Relaxed structures from a DFT study of one Kr atom in hydrogenated amorphous silicon carbide (SiC:H) with 42% H (modelled as Si40C44H60)

They can include metastable forms, forms that only their symmetry keeps from distorting, and reference structures, such as a clean host or a free molecule. Many lattices were held, and may come from another functional. Learned potentials proposed many of the starting structures, and made any amorphous part.

A cell of the film with one added Kr (44 C, 60 H, 1 Kr and 40 Si atoms), relaxed in r2SCAN+rVV10:
145
Lattice="10.943 0.0954 0.0464 0.0958 11.2304 -0.11 0.0471 -0.1086 11.5707" pbc="T T T"
H 4.722 2.114 0.012
H 0.743 7.308 0.013
Si 9.589 3.09 0.061
C 7.865 3.94 0.072
Si 8.388 5.727 0.064
H 7.18 7.884 0.109
H 7.902 10.864 0.079
H 3.07 1.078 0.157
C 6.889 6.829 0.211
H 5.613 11.012 0.211
Si 4.01 4.368 0.323
H 10.075 9.674 0.4
C 10.864 10.419 0.555
Si 1.594 9.508 0.689
Si 3.106 6.911 0.766
C 1.406 7.658 0.809
H 2.74 3.865 0.914
C 4.511 8.095 1.117
H 10.579 5.88 1.175
C 6.946 1.767 1.483
C 9.548 5.854 1.545
H 10.623 10.988 1.463
H 5.995 1.223 1.562
C 5.304 4.821 1.639
Si 6.857 3.683 1.666
Si 5.814 6.745 1.705
H 0.956 7.364 1.76
H 0.253 2.76 1.879
C 10.101 2.904 1.862
H 3.136 5.989 1.899
H 2.895 11.177 1.947
H 9.376 6.815 2.03
C 2.514 10.171 2.171
H 7.53 1.393 2.339
H 9.713 1.998 2.345
H 4.812 4.534 2.577
Si 3.888 8.99 2.615
H 10.201 8.473 2.729
Si 9.438 4.43 2.766
H 7.658 7.598 3.014
H 1.852 10.277 3.039
C 7.671 4.179 3.303
H 3.203 7.848 3.329
H 4.665 1.083 3.382
Kr 1.76 4.718 3.381
C 6.695 7.179 3.357
H 9.346 0.143 3.823
C 10.433 8.173 3.756
H 7.695 3.28 3.944
H 10.25 7.105 3.878
H 0.569 8.238 3.856
C 5.01 9.669 3.897
H 10.214 4.675 3.999
H 4.591 5.533 3.996
H 0.178 10.86 3.962
H 2.193 1.461 4.154
H 5.282 2.721 4.347
H 7.543 0.43 4.392
Si 6.975 5.623 4.353
Si 5.114 0.207 4.492
C 10.131 11.004 4.481
Si 6.223 8.501 4.664
C 5.16 5.343 4.915
Si 9.625 9.288 4.999
C 6.803 0.617 5.177
H 2.683 3.639 5.2
H 9.214 5.797 5.196
H 2.491 9.016 5.265
H 6.87 1.676 5.434
H 2.897 6.668 5.41
Si 3.896 9.488 5.441
Si 4.974 3.597 5.494
C 7.793 9.125 5.49
Si 2.526 1.379 5.609
H 9.853 2.281 5.601
C 8.27 5.946 5.738
C 3.855 0.111 5.904
C 3.167 3.131 6.05
H 0.974 5.822 5.983
Si 10.169 0.902 6.069
H 0.297 4.203 6.111
Si 4.215 6.472 6.081
H 1.331 10.809 6.107
C 5.023 8.144 6.212
C 1.057 0.633 6.512
Si 7.431 10.741 6.498
Si 8.422 7.712 6.616
C 0.818 4.988 6.674
H 0.118 8.004 6.707
C 10.12 8.653 6.706
C 6.284 3.656 6.829
Si 7.954 4.552 7.049
H 6.516 2.654 7.201
C 8.963 0.28 7.442
H 10.013 3.075 7.402
Si 2.432 4.313 7.37
H 5.314 1.621 7.497
H 0.148 5.323 7.474
Si 4.538 0.389 7.587
C 3.829 5.561 7.675
C 6.002 10.39 7.8
Si 5.763 8.493 7.931
C 9.121 3.288 7.999
H 1.397 7.119 7.976
H 2.821 9.444 8.032
Si 9.94 9.981 8.085
Si 5.148 4.307 8.191
Si 1.381 0.644 8.341
C 7.491 7.758 8.252
H 0.546 1.768 8.805
H 9.523 3.898 8.816
Si 7.765 5.963 8.813
C 3.232 0.866 8.92
Si 8.692 1.619 8.853
C 1.709 7.326 9.003
C 0.526 10.425 9.012
C 2.171 3.691 9.129
Si 3.437 6.592 9.201
Si 1.897 9.169 9.201
Si 3.756 2.703 9.341
H 1.246 3.156 9.32
Si 8.211 9.152 9.408
C 6.306 4.934 9.491
C 4.878 7.792 9.469
Si 6.568 10.907 9.488
H 0.984 6.844 9.664
C 7.045 1.485 9.772
H 2.14 4.585 9.759
H 10.037 5.342 9.763
C 9.225 6.032 9.999
H 9.644 7.042 9.989
Si 6.55 3.274 10.396
Si 5.607 6.323 10.479
Si 3.47 0.051 10.622
C 9.533 1.41 10.626
H 8.653 8.651 10.732
Si 10.939 0.223 10.783
C 2.743 9.619 10.768
C 5.294 10.579 10.802
C 4.784 2.879 10.927
C 3.818 5.818 10.901
H 1.208 0.961 10.995
Si 4.498 8.895 10.974
H 10.643 3.911 11.059
Si 7.862 0.977 11.441

A cell of the film with one added Kr (44 C, 60 H, 1 Kr and 40 Si atoms), relaxed in r2SCAN+rVV10:
145
Lattice="10.943 0.0954 0.0464 0.0958 11.2304 -0.11 0.0471 -0.1086 11.5707" pbc="T T T"
C 7.843 3.945 0.049
Si 8.367 5.743 0.041
H 7.184 7.904 0.031
H 3.047 1.097 0.132
H 0.787 7.454 0.092
H 7.801 10.824 0.129
C 6.882 6.858 0.17
H 5.589 11.018 0.212
Si 4.127 4.353 0.416
Kr 1.036 4.814 0.355
H 10.11 9.682 0.482
C 10.882 10.453 0.589
Si 1.634 9.594 0.727
Si 3.119 6.917 0.865
C 1.459 7.765 0.895
C 4.531 8.107 1.149
H 3.091 3.733 1.274
H 10.314 6.507 1.407
C 6.937 1.779 1.496
H 10.639 11.062 1.47
H 5.951 1.297 1.564
C 9.384 5.984 1.604
C 10.097 2.91 1.73
Si 6.938 3.699 1.689
C 5.431 4.868 1.674
Si 5.869 6.787 1.707
H 0.229 2.621 1.774
H 0.991 7.473 1.838
H 2.921 0.041 2.032
H 3.07 5.994 2.034
H 9.595 2.058 2.211
H 8.796 6.672 2.211
C 2.593 10.289 2.161
H 7.489 1.352 2.349
H 4.916 4.588 2.599
Si 3.905 9.045 2.621
Si 9.566 4.465 2.687
H 10.121 8.454 2.716
H 1.946 10.435 3.036
H 7.653 7.731 3.054
C 7.815 4.198 3.315
H 3.155 7.945 3.33
H 4.666 1.109 3.394
C 6.726 7.221 3.37
C 10.39 8.174 3.739
H 9.358 0.141 3.812
H 10.568 4.707 3.769
H 0.528 8.256 3.808
H 10.225 7.106 3.873
C 5.022 9.694 3.915
H 7.831 3.303 3.961
H 4.654 5.606 3.98
H 0.183 10.848 3.973
H 2.14 1.416 4.117
H 5.367 2.772 4.279
Si 7.053 5.649 4.342
H 7.539 0.433 4.404
Si 5.114 0.232 4.502
C 10.131 11.004 4.481
Si 6.218 8.517 4.685
C 5.223 5.383 4.893
H 2.688 3.691 5.008
Si 9.614 9.29 4.999
C 6.801 0.628 5.189
H 9.28 5.792 5.237
H 2.933 6.643 5.348
H 2.482 9.042 5.266
Si 5 3.631 5.423
Si 3.887 9.513 5.444
H 6.886 1.684 5.45
C 7.788 9.129 5.505
Si 2.506 1.408 5.564
H 9.805 2.283 5.589
C 8.319 5.948 5.749
H 0.982 5.765 5.785
C 3.837 0.144 5.898
C 3.158 3.192 5.885
Si 10.149 0.913 6.064
H 0.294 4.169 6.058
Si 4.234 6.484 6.063
H 1.327 10.861 6.105
C 5.008 8.164 6.216
C 1.044 0.683 6.514
C 0.824 4.995 6.548
Si 7.42 10.738 6.503
Si 8.429 7.716 6.627
H 0.121 8.006 6.705
C 10.122 8.655 6.704
C 6.27 3.668 6.802
Si 7.948 4.549 7.048
H 6.493 2.662 7.168
Si 2.437 4.335 7.249
H 0.162 5.397 7.322
C 8.948 0.273 7.433
H 9.993 3.06 7.413
H 5.316 1.625 7.498
Si 4.523 0.404 7.583
C 3.819 5.576 7.655
C 5.977 10.39 7.799
Si 5.74 8.49 7.939
C 9.094 3.269 8.002
H 2.806 9.409 8.038
H 1.329 7.065 8.055
Si 9.934 9.982 8.079
Si 5.136 4.316 8.164
Si 1.365 0.658 8.346
C 7.474 7.761 8.254
Si 8.652 1.586 8.844
H 0.518 1.759 8.846
H 9.489 3.877 8.823
Si 7.745 5.964 8.809
C 3.22 0.879 8.914
C 2.164 3.695 8.998
C 0.521 10.419 9.007
C 1.681 7.304 9.063
H 1.221 3.202 9.211
Si 3.413 6.567 9.232
Si 1.884 9.157 9.213
Si 3.741 2.725 9.314
Si 8.202 9.162 9.403
C 6.281 4.938 9.48
C 4.848 7.779 9.482
Si 6.538 10.906 9.483
H 2.149 4.623 9.573
H 10.031 5.355 9.729
C 7.001 1.482 9.766
H 0.973 6.858 9.765
C 9.22 6.038 9.984
H 9.628 7.053 9.971
Si 6.526 3.275 10.382
Si 5.586 6.32 10.49
Si 3.458 0.061 10.61
C 9.451 1.3 10.605
H 10.4 3.707 10.624
H 8.665 8.675 10.726
Si 10.914 0.206 10.778
C 2.734 9.633 10.769
C 5.273 10.579 10.804
C 4.769 2.888 10.914
H 1.156 0.99 10.982
C 3.817 5.801 10.982
Si 4.48 8.892 10.986
Si 7.802 0.925 11.446
H 4.763 1.987 11.532
Si 9.551 2.921 11.514

A cell of the film with one added Kr (44 C, 60 H, 1 Kr and 40 Si atoms), relaxed in r2SCAN+rVV10:
145
Lattice="10.943 0.0954 0.0464 0.0958 11.2304 -0.11 0.0471 -0.1086 11.5707" pbc="T T T"
C 7.904 3.942 0.034
Si 8.403 5.737 0.026
H 0.757 7.312 0.005
H 3.094 1.049 0.145
H 7.155 7.861 0.071
C 6.886 6.805 0.2
H 5.632 10.999 0.21
H 10.121 9.671 0.332
Si 4.037 4.315 0.353
C 10.893 10.425 0.52
Si 1.616 9.502 0.677
Si 3.084 6.847 0.823
C 1.41 7.656 0.811
H 2.797 3.803 1.011
H 10.605 5.94 1.09
C 4.503 8.034 1.145
H 10.626 10.97 1.434
C 7.03 1.771 1.454
C 9.583 5.895 1.482
H 6.095 1.209 1.581
Si 6.938 3.682 1.65
C 5.354 4.784 1.647
Si 5.836 6.708 1.716
H 0.365 2.85 1.772
C 10.21 2.955 1.785
H 0.934 7.38 1.754
H 2.938 11.159 1.933
H 3.006 5.908 1.979
H 9.405 6.853 1.971
Kr 7.814 9.802 2.047
C 2.537 10.163 2.159
H 7.661 1.426 2.286
H 9.867 2.042 2.289
H 4.876 4.485 2.589
Si 3.882 8.957 2.628
Si 9.563 4.476 2.707
H 10.316 8.439 2.758
H 1.87 10.286 3.021
H 7.7 7.487 3.057
C 7.796 4.179 3.287
H 3.163 7.841 3.346
H 4.704 1.035 3.358
C 6.715 7.122 3.375
H 9.39 0.116 3.82
H 10.494 4.756 3.84
C 10.492 8.129 3.791
H 7.835 3.266 3.908
H 10.297 7.061 3.892
H 0.621 8.182 3.946
C 5.01 9.622 3.911
H 4.629 5.523 3.988
H 0.211 10.81 3.969
H 2.189 1.392 4.108
H 5.33 2.7 4.312
H 7.574 0.436 4.404
Si 7.016 5.58 4.356
Si 5.133 0.166 4.483
C 10.162 10.964 4.48
Si 6.235 8.457 4.675
C 5.195 5.313 4.905
Si 9.646 9.251 5.003
H 2.677 3.654 5.074
C 6.816 0.587 5.179
H 9.253 5.764 5.205
H 2.492 8.992 5.295
H 2.931 6.618 5.367
H 6.855 1.643 5.454
Si 4.985 3.57 5.455
C 7.809 9.091 5.492
Si 3.901 9.461 5.45
Si 2.531 1.359 5.561
H 9.862 2.24 5.571
C 8.304 5.919 5.739
H 1.022 5.749 5.841
C 3.865 0.097 5.888
C 3.151 3.139 5.94
Si 10.189 0.87 6.057
H 0.31 4.158 6.066
Si 4.235 6.439 6.071
H 1.355 10.794 6.087
C 5.03 8.114 6.219
C 1.079 0.617 6.493
Si 7.444 10.708 6.495
C 0.836 4.968 6.587
Si 8.436 7.687 6.62
H 0.13 7.976 6.718
C 10.132 8.627 6.716
C 6.283 3.629 6.811
Si 7.957 4.53 7.035
H 6.518 2.631 7.19
H 10.016 3.06 7.327
Si 2.434 4.293 7.308
C 8.982 0.257 7.431
H 0.16 5.366 7.351
H 5.328 1.599 7.48
Si 4.552 0.369 7.573
C 3.827 5.534 7.664
C 6.008 10.367 7.798
Si 5.763 8.465 7.938
C 9.144 3.278 7.95
H 1.393 7.078 7.987
H 2.839 9.402 8.026
Si 9.956 9.961 8.085
Si 5.148 4.282 8.172
C 7.49 7.737 8.247
Si 1.405 0.619 8.32
Si 8.713 1.619 8.812
H 0.565 1.738 8.782
H 9.572 3.887 8.755
Si 7.751 5.941 8.794
C 3.252 0.838 8.909
C 1.707 7.294 9.012
C 0.55 10.405 8.997
C 2.175 3.659 9.07
Si 3.43 6.548 9.214
Si 1.913 9.14 9.195
Si 3.764 2.68 9.324
H 1.25 3.129 9.27
Si 8.217 9.129 9.4
C 6.296 4.917 9.477
C 4.872 7.75 9.479
Si 6.592 10.887 9.484
C 7.061 1.496 9.724
H 2.138 4.561 9.69
H 10.029 5.329 9.723
H 0.978 6.827 9.678
H 9.649 7.035 9.918
C 9.224 6.029 9.953
Si 6.561 3.266 10.371
Si 5.594 6.285 10.49
Si 3.494 0.022 10.611
C 9.579 1.438 10.573
H 8.651 8.638 10.732
Si 10.972 0.232 10.752
C 2.763 9.594 10.76
C 5.318 10.544 10.805
C 4.799 2.85 10.916
C 3.806 5.771 10.937
H 1.244 0.966 10.959
H 10.678 3.951 10.978
Si 4.503 8.854 10.986
Si 7.904 1.035 11.369
H 7.967 10.807 11.405
H 4.804 1.961 11.552
Si 9.694 3.01 11.57

A cell of the film with one added Kr (44 C, 60 H, 1 Kr and 40 Si atoms), relaxed in r2SCAN+rVV10:
145
Lattice="11.4474 0.0899 0.2457 0.0923 10.924 -0.1013 0.2457 -0.1011 11.2469" pbc="T T T"
C 1.878 2.503 0.087
Si 3.028 1.021 0.221
H 6.268 9.366 0.364
C 2.121 10.45 0.447
H 2.82 9.616 0.492
C 3.438 5.023 0.842
H 5.365 0.659 0.938
C 10.566 2.062 1.02
H 7.348 2.737 1.006
C 9.472 5.045 0.967
H 2.682 5.8 0.983
C 8.624 8.079 0.954
Si 10.482 8.673 0.987
H 10.481 5.446 1.139
Si 5.182 5.738 1.071
C 4.463 1.03 1.443
H 4.802 7.119 1.376
H 11.303 7.506 1.418
Si 9.531 0.558 1.517
Si 0.724 2.546 1.63
H 3.336 4.385 1.73
H 4.693 2.006 1.873
H 5.708 3.582 1.861
H 9.047 4.848 1.964
Si 1.198 10.447 2.048
H 7.129 10.01 2.13
H 0.67 3.907 2.231
C 10.797 10.134 2.154
H 4.264 0.341 2.272
H 2.102 8.177 2.332
H 7.237 1.085 2.379
C 5.798 4.543 2.384
H 6.864 4.661 2.607
H 5.479 8.165 2.58
Si 7.744 8.767 2.631
H 6.479 6.747 2.744
C 8.242 1.148 2.808
C 1.296 1.25 2.861
H 8.474 2.214 2.915
C 2.17 9.093 2.937
H 3.224 9.4 2.916
H 2.358 1.433 3.075
C 6.289 7.732 3.17
H 10.779 7.922 3.529
H 8.642 6.199 3.594
H 3.461 5.093 3.661
H 0.785 1.378 3.819
Si 10.485 9.334 3.848
H 4.464 1.991 3.926
H 7.91 3.528 4.025
Si 4.794 4.492 3.953
H 1.938 8.826 3.965
H 10.625 4.399 4.096
H 0.83 6.881 4.082
C 8.679 9.395 4.177
Si 8.275 0.42 4.555
H 10.556 1.478 4.568
H 5.041 9.909 4.612
C 4.593 2.76 4.693
C 8.756 6.278 4.684
Si 5.566 7.368 4.869
H 4.148 7.831 4.941
C 0.429 6.54 5.036
C 7.723 3.51 5.103
Si 10.456 5.455 5.147
C 5.616 5.561 5.224
H 0.934 9.978 5.176
C 9.829 1.359 5.375
H 2 2.126 5.388
Si 8.427 7.973 5.443
H 1.205 5.968 5.548
C 11.36 9.682 5.533
Si 6.183 2.506 5.63
Si 7.426 5.275 5.552
C 6.745 0.715 5.749
H 2.706 5.133 5.66
Si 5.844 9.996 5.869
Si 3.209 2.715 6.019
Si 9.22 3.012 6.103
C 6.661 8.226 6.112
H 8.187 9.955 6.27
C 3.075 4.509 6.476
Si 11.349 8.018 6.45
Si 10.3 0.023 6.624
C 10.266 4.561 6.796
Si 4.839 4.969 6.835
C 9.569 7.742 6.956
C 8.733 10.393 7.091
H 0.847 2.751 7.285
C 5.767 3.366 7.294
H 4.3 8.888 7.333
H 2.459 4.676 7.361
C 7.624 5.667 7.425
C 4.814 9.852 7.41
Si 7.544 0.914 7.454
H 1.651 6.883 7.534
H 4.048 10.607 7.543
C 3.412 1.884 7.741
C 8.478 2.522 7.663
H 2.888 0.932 7.833
Si 9.363 6.043 7.761
Si 6.587 7.254 7.803
C 0.93 7.68 7.754
H 4.041 6.989 7.913
H 1.528 8.576 7.97
Si 7.31 3.948 8.119
Si 11.455 3.913 8.115
C 4.942 6.384 8.053
H 0.398 0.622 8.24
Si 8.875 8.969 8.197
H 2.772 2.572 8.323
H 0.858 4.947 8.312
C 10.808 0.394 8.379
Si 5.096 2.187 8.595
Si 9.681 1.835 8.875
Si 5.901 9.966 8.94
C 6.46 0.807 8.98
H 2.078 10.124 8.982
H 4.886 5.964 9.062
C 7.261 8.592 9.101
H 2.717 4.477 9.547
C 9.86 6.323 9.614
Si 11.513 7.378 9.64
Si 10.189 10.079 9.646
C 10.824 3.041 9.726
H 10.361 5.37 9.859
H 3.833 0.725 10.11
H 5.044 9.772 10.126
Si 7.953 1.163 10.23
C 5.019 3.11 10.236
H 0.935 6.373 10.181
Si 1.277 10.271 10.229
Si 6.768 3.958 10.34
H 6.52 6.389 10.262
Kr 3.337 7.578 10.394
Si 0.523 1.727 10.485
C 11.409 9.023 10.547
Si 3.305 3.771 10.716
H 5.208 2.318 10.973
Si 7.851 9.07 10.994
C 8.924 10.672 11.014
C 6.868 5.705 11.05
C 7.94 2.766 11.219
Si 8.736 6.273 11.309
Si 9.79 3.281 11.364

A cell of the film with one added Kr (44 C, 60 H, 1 Kr and 40 Si atoms), relaxed in r2SCAN+rVV10:
145
Lattice="11.4474 0.0899 0.2457 0.0923 10.924 -0.1013 0.2457 -0.1011 11.2469" pbc="T T T"
C 1.943 2.39 0.1
H 2.894 6.161 0.14
Si 3.081 0.891 0.237
H 6.263 9.325 0.387
H 2.81 9.399 0.368
C 2.168 10.291 0.394
C 3.399 5.298 0.593
C 10.561 1.935 0.926
H 5.4 0.573 1.038
H 7.391 2.711 1.042
C 9.507 4.986 0.981
Si 5.181 5.803 1.015
C 8.62 8.036 0.975
Si 10.475 8.62 0.982
H 10.512 5.389 1.161
H 4.882 7.22 1.279
H 11.296 7.448 1.4
Si 9.528 0.485 1.494
C 4.471 0.92 1.509
Si 0.686 2.417 1.534
H 2.962 5.212 1.6
H 4.661 1.903 1.946
H 5.508 3.609 1.875
H 0.433 3.83 1.854
H 9.077 4.786 1.976
Si 1.213 10.328 1.991
H 7.113 9.977 2.142
C 10.796 10.069 2.142
H 4.262 0.228 2.333
H 7.261 1.086 2.375
C 5.693 4.576 2.369
H 2.094 8.066 2.373
H 6.781 4.611 2.513
H 5.437 8.147 2.648
Si 7.721 8.736 2.657
C 1.268 1.142 2.789
C 8.268 1.128 2.806
H 6.424 6.722 2.807
H 8.524 2.191 2.906
C 2.166 9.006 2.937
H 3.223 9.304 2.907
H 2.316 1.356 3.039
C 6.256 7.714 3.226
H 10.729 7.888 3.547
H 8.549 6.203 3.645
H 0.725 1.197 3.736
H 3.549 5.313 3.729
Si 10.463 9.31 3.848
H 4.43 2.048 3.985
Si 4.794 4.561 4.015
H 1.924 8.793 3.975
H 7.872 3.546 4.062
Kr 1.499 3.908 4.051
H 10.392 4.477 4.061
H 0.796 6.881 4.112
C 8.657 9.393 4.196
Si 8.264 0.422 4.565
H 10.543 1.493 4.584
H 5.029 9.908 4.645
C 8.681 6.311 4.73
C 4.574 2.817 4.752
Si 5.55 7.377 4.941
H 4.13 7.835 5.007
C 7.701 3.525 5.143
C 0.358 6.557 5.056
Si 10.361 5.494 5.156
H 0.917 9.971 5.171
C 5.601 5.578 5.334
C 9.814 1.367 5.389
Si 8.391 7.993 5.484
C 11.339 9.685 5.526
H 2.128 1.879 5.595
Si 7.403 5.286 5.628
H 1.113 5.988 5.598
Si 6.17 2.527 5.68
C 6.728 0.728 5.774
H 2.654 5.153 5.943
Si 5.826 10.01 5.905
Si 9.202 3.014 6.126
Si 3.256 2.668 6.155
C 6.642 8.244 6.17
H 8.169 9.963 6.282
Si 11.318 8.037 6.463
Si 10.378 10.945 6.525
C 3.086 4.46 6.664
C 10.243 4.562 6.796
Si 4.838 4.972 6.964
C 9.552 7.743 6.986
C 8.723 10.391 7.102
H 0.849 2.759 7.243
C 5.776 3.358 7.375
H 4.298 8.882 7.351
C 4.803 9.849 7.444
Si 7.536 0.906 7.482
C 7.619 5.669 7.498
H 1.642 6.873 7.484
H 2.549 4.571 7.605
H 4.03 10.591 7.595
C 8.482 2.509 7.695
C 0.94 7.678 7.732
Si 9.369 6.043 7.799
H 2.94 0.898 7.948
C 3.468 1.847 7.864
Si 6.573 7.259 7.869
H 1.561 8.559 7.942
H 4.013 7.028 8.035
Si 11.458 3.912 8.095
H 0.406 0.584 8.225
Si 7.327 3.937 8.178
C 4.912 6.417 8.184
Si 8.861 8.969 8.213
H 0.847 4.954 8.291
C 10.811 0.364 8.383
H 2.82 2.537 8.433
Si 5.135 2.163 8.69
Si 9.697 1.811 8.889
H 2.099 10.033 8.937
C 6.473 0.771 9.029
Si 5.889 9.931 8.976
C 7.266 8.579 9.133
H 4.85 6.045 9.216
H 2.732 4.27 9.522
C 9.925 6.296 9.643
Si 11.576 7.364 9.636
C 10.864 3.018 9.71
Si 10.185 10.05 9.654
H 10.416 5.334 9.874
H 3.935 0.637 10.147
H 5.01 9.644 10.134
H 6.607 6.339 10.243
H 1.106 6.436 10.15
Si 1.308 10.204 10.186
Si 7.973 1.125 10.258
C 5.064 3.07 10.338
Si 0.57 1.658 10.425
Si 6.8 3.922 10.397
C 11.409 8.994 10.541
Si 3.333 3.715 10.761
Si 7.842 9.026 11.012
C 8.914 10.615 11.029
H 5.26 2.275 11.069
C 6.918 5.677 11.064
C 7.971 2.728 11.249
Si 8.776 6.23 11.335
Si 9.822 3.225 11.356

A cell of the film with one added Kr (44 C, 60 H, 1 Kr and 40 Si atoms), relaxed in r2SCAN+rVV10:
145
Lattice="11.4474 0.0899 0.2457 0.0923 10.924 -0.1013 0.2457 -0.1011 11.2469" pbc="T T T"
C 1.921 2.484 0.179
Si 3.059 0.97 0.259
H 6.278 9.418 0.359
H 2.814 9.482 0.358
C 2.157 10.363 0.402
C 3.377 5.413 0.508
H 5.37 0.523 0.989
C 10.58 2.053 1.048
C 9.482 5.045 1.008
Si 5.152 5.882 0.979
C 8.608 8.083 0.968
Si 10.462 8.665 0.973
H 7.347 2.739 1.053
H 10.489 5.438 1.209
H 4.884 7.311 1.218
H 11.271 7.485 1.383
Si 9.534 0.549 1.525
C 4.484 0.933 1.492
H 2.898 5.394 1.5
Si 0.735 2.485 1.689
H 5.333 3.685 1.821
H 4.76 1.897 1.924
H 9.026 4.849 1.992
Si 1.203 10.342 1.998
H 1.897 8.017 2.13
H 7.066 9.992 2.149
C 10.783 10.109 2.145
H 4.257 0.25 2.32
C 5.57 4.628 2.339
H 7.237 1.068 2.38
H 0.691 3.813 2.36
H 6.657 4.597 2.496
H 5.438 8.108 2.637
Si 7.698 8.757 2.649
C 8.239 1.144 2.815
H 6.449 6.7 2.814
C 2.069 8.871 2.801
H 3.148 9.066 2.788
C 1.305 1.133 2.851
H 8.461 2.213 2.917
H 2.36 1.347 3.063
C 6.267 7.697 3.215
H 10.693 7.892 3.507
H 8.599 6.184 3.628
H 0.791 1.213 3.813
H 3.338 5.157 3.758
H 1.804 8.561 3.809
Si 10.424 9.311 3.831
H 4.353 2.075 3.989
Si 4.695 4.574 3.998
H 7.857 3.552 4.054
H 10.572 4.373 4.122
H 0.759 6.853 4.052
C 8.628 9.397 4.188
Si 8.26 0.437 4.569
H 10.544 1.511 4.577
H 5.312 9.811 4.561
C 4.536 2.841 4.75
C 8.728 6.272 4.716
Si 5.567 7.401 4.934
C 0.392 6.522 5.022
H 4.16 7.896 5.015
C 7.685 3.527 5.136
H 0.843 9.906 5.088
Si 10.421 5.439 5.165
Kr 2.925 10.73 5.212
C 5.575 5.596 5.292
C 9.818 1.375 5.383
H 1.903 2.434 5.418
H 1.183 5.947 5.506
Si 8.422 7.965 5.472
C 11.279 9.649 5.506
Si 7.394 5.289 5.6
Si 6.138 2.541 5.671
C 6.738 0.75 5.78
H 2.705 5.295 5.83
Si 5.934 9.981 5.902
Si 3.157 2.856 6.09
Si 9.195 3.02 6.124
C 6.689 8.215 6.18
H 8.204 9.974 6.273
Si 11.329 8.006 6.438
Si 10.292 0.029 6.623
C 3.071 4.628 6.612
C 10.25 4.56 6.82
Si 4.834 5.036 6.947
C 9.566 7.737 6.982
C 8.727 10.411 7.107
H 0.849 2.77 7.322
H 4.291 8.953 7.348
C 5.749 3.397 7.354
C 4.873 9.877 7.423
Si 7.535 0.93 7.488
H 2.473 4.763 7.512
C 7.617 5.671 7.483
H 1.676 6.917 7.499
H 4.17 10.687 7.578
C 8.473 2.532 7.695
C 0.946 7.705 7.721
H 2.875 0.974 7.841
C 3.378 1.94 7.782
Si 9.368 6.045 7.797
Si 6.603 7.271 7.875
H 1.537 8.611 7.916
Si 11.447 3.926 8.142
H 4.043 7.083 8.059
H 0.402 0.649 8.242
Si 7.308 3.95 8.168
C 4.936 6.458 8.188
Si 8.886 8.983 8.207
H 0.826 4.978 8.331
C 10.815 0.41 8.379
H 2.742 2.59 8.407
Si 5.079 2.21 8.647
Si 9.687 1.845 8.899
H 2.07 10.131 8.944
C 6.452 0.811 9.025
Si 5.917 9.952 8.973
C 7.294 8.604 9.14
H 4.876 6.059 9.209
H 2.686 4.269 9.496
C 9.919 6.328 9.645
Si 11.575 7.404 9.63
Si 10.196 10.094 9.647
C 10.836 3.046 9.762
H 10.415 5.374 9.895
H 3.866 0.729 10.141
H 1.098 6.472 10.147
H 4.997 9.671 10.104
H 6.608 6.374 10.231
Si 1.288 10.275 10.204
Si 7.958 1.171 10.262
C 5.03 3.11 10.312
Si 6.782 3.952 10.39
Si 0.552 1.74 10.52
C 11.413 9.036 10.54
Si 3.309 3.779 10.752
H 5.224 2.302 11.029
Si 7.86 9.082 11.007
C 8.939 10.677 11.027
C 6.909 5.712 11.055
H 3.159 6.159 11.232
C 7.952 2.765 11.268
Si 8.764 6.277 11.332
Si 9.804 3.28 11.405
